Relaxed structures from a DFT study of B at the (10-13)[1-210] symmetric tilt grain boundary in hcp Ru

They can include metastable forms and reference structures, such as a clean host or a free molecule. Learned potentials proposed many of the starting structures, and made any amorphous part.

A slab (BRu132), relaxed in r2SCAN with the first 18 atoms held:
133
Lattice="8.1123 0 0 4.0562 8.2173 0 0 0 38.53" pbc="T T F"
Ru 3.381 5.483 18.54
Ru 6.085 5.483 18.54
Ru 8.789 5.483 18.54
Ru 2.029 1.065 18.611
Ru 4.733 1.065 18.611
Ru 7.437 1.065 18.611
Ru 2.029 3.547 19.868
Ru 4.733 3.547 19.868
Ru 7.437 3.547 19.868
Ru 4.733 7.319 19.875
Ru 7.437 7.319 19.875
Ru 10.141 7.319 19.875
Ru 2.029 1.07 21.126
Ru 4.733 1.07 21.126
Ru 7.437 1.07 21.126
Ru 3.381 5.483 21.204
Ru 6.085 5.483 21.204
Ru 8.789 5.483 21.204
B 8.787 2.885 5.927
Ru 7.466 1.021 6.449
Ru 4.743 0.908 6.492
Ru 2.02 1.019 6.452
Ru 7.449 4.525 6.609
Ru 10.141 4.525 6.61
Ru 4.739 4.696 6.685
Ru 4.741 7.21 7.467
Ru 7.445 7.157 7.517
Ru 10.148 7.155 7.517
Ru 3.423 2.722 7.766
Ru 6.061 2.721 7.766
Ru 8.799 2.683 7.938
Ru 8.796 5.136 8.725
Ru 3.385 5.12 8.777
Ru 6.096 5.12 8.777
Ru 2.049 0.642 8.966
Ru 4.74 0.636 8.969
Ru 7.432 0.643 8.965
Ru 2.077 3.123 10.042
Ru 4.74 3.122 10.01
Ru 7.402 3.123 10.04
Ru 4.739 6.906 10.167
Ru 7.447 6.881 10.171
Ru 10.144 6.881 10.172
Ru 0.684 1.121 11.202
Ru 3.388 1.115 11.208
Ru 6.091 1.115 11.207
Ru 3.389 4.894 11.416
Ru 6.088 4.893 11.415
Ru 8.795 4.883 11.39
Ru 6.091 7.32 12.4
Ru 8.795 7.314 12.404
Ru 11.498 7.319 12.401
Ru 2.034 2.888 12.647
Ru 4.737 2.889 12.642
Ru 7.44 2.888 12.646
Ru 7.441 5.335 13.643
Ru 10.147 5.335 13.643
Ru 4.738 5.335 13.651
Ru 0.681 0.893 13.834
Ru 3.385 0.886 13.83
Ru 6.088 0.887 13.83
Ru 3.385 3.335 14.874
Ru 6.088 3.336 14.874
Ru 8.793 3.335 14.874
Ru 6.088 7.103 15.045
Ru 8.792 7.1 15.044
Ru 11.495 7.102 15.045
Ru 2.032 1.336 16.024
Ru 4.736 1.338 16.027
Ru 7.44 1.336 16.024
Ru 4.734 5.097 16.298
Ru 7.438 5.097 16.296
Ru 10.143 5.096 16.296
Ru 7.439 7.536 17.249
Ru 10.143 7.536 17.249
Ru 4.734 7.536 17.25
Ru 3.381 3.081 17.551
Ru 6.085 3.081 17.551
Ru 8.789 3.081 17.552
Ru 3.38 3.078 22.199
Ru 6.084 3.078 22.199
Ru 8.788 3.079 22.199
Ru 4.733 7.538 22.492
Ru 7.438 7.538 22.492
Ru 10.142 7.538 22.492
Ru 4.733 5.103 23.445
Ru 7.437 5.103 23.445
Ru 10.141 5.103 23.445
Ru 2.029 1.345 23.71
Ru 4.734 1.345 23.71
Ru 7.438 1.345 23.71
Ru 6.086 7.108 24.687
Ru 8.79 7.108 24.687
Ru 11.494 7.108 24.687
Ru 3.382 3.344 24.869
Ru 6.086 3.344 24.869
Ru 8.79 3.344 24.869
Ru 0.677 0.887 25.908
Ru 3.381 0.887 25.908
Ru 6.085 0.887 25.908
Ru 4.734 5.322 26.106
Ru 7.438 5.322 26.106
Ru 10.142 5.322 26.106
Ru 2.03 2.88 27.114
Ru 4.734 2.88 27.114
Ru 7.438 2.88 27.114
Ru 6.087 7.33 27.325
Ru 8.791 7.33 27.325
Ru 11.495 7.33 27.325
Ru 3.382 4.895 28.336
Ru 6.087 4.895 28.336
Ru 8.791 4.895 28.336
Ru 0.678 1.118 28.538
Ru 3.382 1.118 28.538
Ru 6.086 1.118 28.538
Ru 4.735 6.87 29.541
Ru 7.439 6.87 29.541
Ru 10.143 6.87 29.541
Ru 2.031 3.125 29.727
Ru 4.735 3.125 29.727
Ru 7.439 3.125 29.727
Ru 2.032 0.723 30.811
Ru 4.736 0.723 30.811
Ru 7.44 0.723 30.811
Ru 3.383 5.173 30.995
Ru 6.087 5.173 30.996
Ru 8.791 5.173 30.996
Ru 3.383 2.682 31.822
Ru 6.087 2.682 31.822
Ru 8.791 2.682 31.822
Ru 4.736 7.113 32.034
Ru 7.44 7.113 32.034
Ru 10.144 7.113 32.034

A slab (Ru132), relaxed in r2SCAN with the first 18 atoms held:
132
Lattice="8.1123 0 0 4.0562 8.2173 0 0 0 38.53" pbc="T T F"
Ru 3.381 5.483 18.54
Ru 6.085 5.483 18.54
Ru 8.789 5.483 18.54
Ru 2.029 1.065 18.611
Ru 4.733 1.065 18.611
Ru 7.437 1.065 18.611
Ru 2.029 3.547 19.868
Ru 4.733 3.547 19.868
Ru 7.437 3.547 19.868
Ru 4.733 7.319 19.875
Ru 7.437 7.319 19.875
Ru 10.141 7.319 19.875
Ru 2.029 1.07 21.126
Ru 4.733 1.07 21.126
Ru 7.437 1.07 21.126
Ru 3.381 5.483 21.204
Ru 6.085 5.483 21.204
Ru 8.789 5.483 21.204
Ru 2.027 0.896 6.496
Ru 4.731 0.896 6.496
Ru 7.436 0.896 6.496
Ru 4.729 4.679 6.705
Ru 7.434 4.679 6.705
Ru 10.137 4.679 6.705
Ru 4.73 7.172 7.53
Ru 7.434 7.172 7.53
Ru 10.138 7.172 7.53
Ru 3.379 2.722 7.718
Ru 6.083 2.722 7.718
Ru 8.787 2.722 7.718
Ru 3.378 5.124 8.796
Ru 6.082 5.124 8.796
Ru 8.786 5.124 8.797
Ru 2.026 0.653 8.988
Ru 4.73 0.653 8.988
Ru 7.434 0.653 8.988
Ru 2.025 3.12 9.996
Ru 4.729 3.12 9.996
Ru 7.433 3.12 9.996
Ru 4.73 6.898 10.192
Ru 7.434 6.898 10.192
Ru 10.138 6.898 10.192
Ru 0.674 1.119 11.208
Ru 3.379 1.119 11.208
Ru 6.083 1.119 11.208
Ru 3.378 4.875 11.409
Ru 6.082 4.875 11.409
Ru 8.786 4.875 11.409
Ru 6.083 7.315 12.408
Ru 8.787 7.315 12.408
Ru 11.491 7.315 12.408
Ru 2.026 2.891 12.633
Ru 4.73 2.891 12.633
Ru 7.434 2.891 12.633
Ru 4.731 5.337 13.65
Ru 7.435 5.337 13.65
Ru 10.139 5.337 13.65
Ru 0.675 0.89 13.835
Ru 3.379 0.89 13.835
Ru 6.083 0.89 13.835
Ru 3.379 3.335 14.87
Ru 6.083 3.335 14.87
Ru 8.788 3.335 14.87
Ru 6.082 7.103 15.047
Ru 8.787 7.103 15.047
Ru 11.491 7.103 15.047
Ru 2.028 1.337 16.026
Ru 4.732 1.337 16.026
Ru 7.436 1.337 16.026
Ru 4.731 5.095 16.298
Ru 7.435 5.095 16.298
Ru 10.14 5.095 16.298
Ru 4.732 7.535 17.251
Ru 7.436 7.535 17.251
Ru 10.14 7.535 17.251
Ru 3.379 3.081 17.55
Ru 6.083 3.081 17.55
Ru 8.787 3.081 17.55
Ru 3.379 3.079 22.198
Ru 6.083 3.079 22.198
Ru 8.787 3.079 22.198
Ru 4.733 7.538 22.492
Ru 7.437 7.538 22.492
Ru 10.141 7.538 22.492
Ru 4.733 5.104 23.444
Ru 7.437 5.104 23.444
Ru 10.141 5.104 23.444
Ru 2.029 1.346 23.71
Ru 4.733 1.346 23.71
Ru 7.437 1.346 23.71
Ru 6.085 7.11 24.687
Ru 8.789 7.11 24.687
Ru 11.493 7.11 24.687
Ru 3.381 3.345 24.868
Ru 6.085 3.345 24.868
Ru 8.789 3.345 24.868
Ru 0.676 0.889 25.907
Ru 3.38 0.889 25.907
Ru 6.084 0.889 25.907
Ru 4.733 5.324 26.105
Ru 7.437 5.324 26.105
Ru 10.141 5.324 26.105
Ru 2.028 2.882 27.113
Ru 4.733 2.882 27.113
Ru 7.437 2.882 27.113
Ru 6.085 7.332 27.325
Ru 8.79 7.332 27.325
Ru 11.494 7.332 27.325
Ru 3.381 4.897 28.335
Ru 6.085 4.897 28.335
Ru 8.789 4.897 28.335
Ru 0.676 1.12 28.537
Ru 3.381 1.12 28.537
Ru 6.085 1.12 28.537
Ru 4.733 6.872 29.54
Ru 7.437 6.872 29.54
Ru 10.141 6.872 29.54
Ru 2.029 3.128 29.726
Ru 4.733 3.128 29.726
Ru 7.437 3.128 29.726
Ru 2.03 0.726 30.81
Ru 4.734 0.726 30.81
Ru 7.439 0.726 30.81
Ru 3.381 5.176 30.995
Ru 6.085 5.176 30.995
Ru 8.789 5.176 30.995
Ru 3.381 2.685 31.821
Ru 6.085 2.685 31.821
Ru 8.789 2.685 31.821
Ru 4.734 7.116 32.033
Ru 7.438 7.116 32.033
Ru 10.143 7.116 32.033
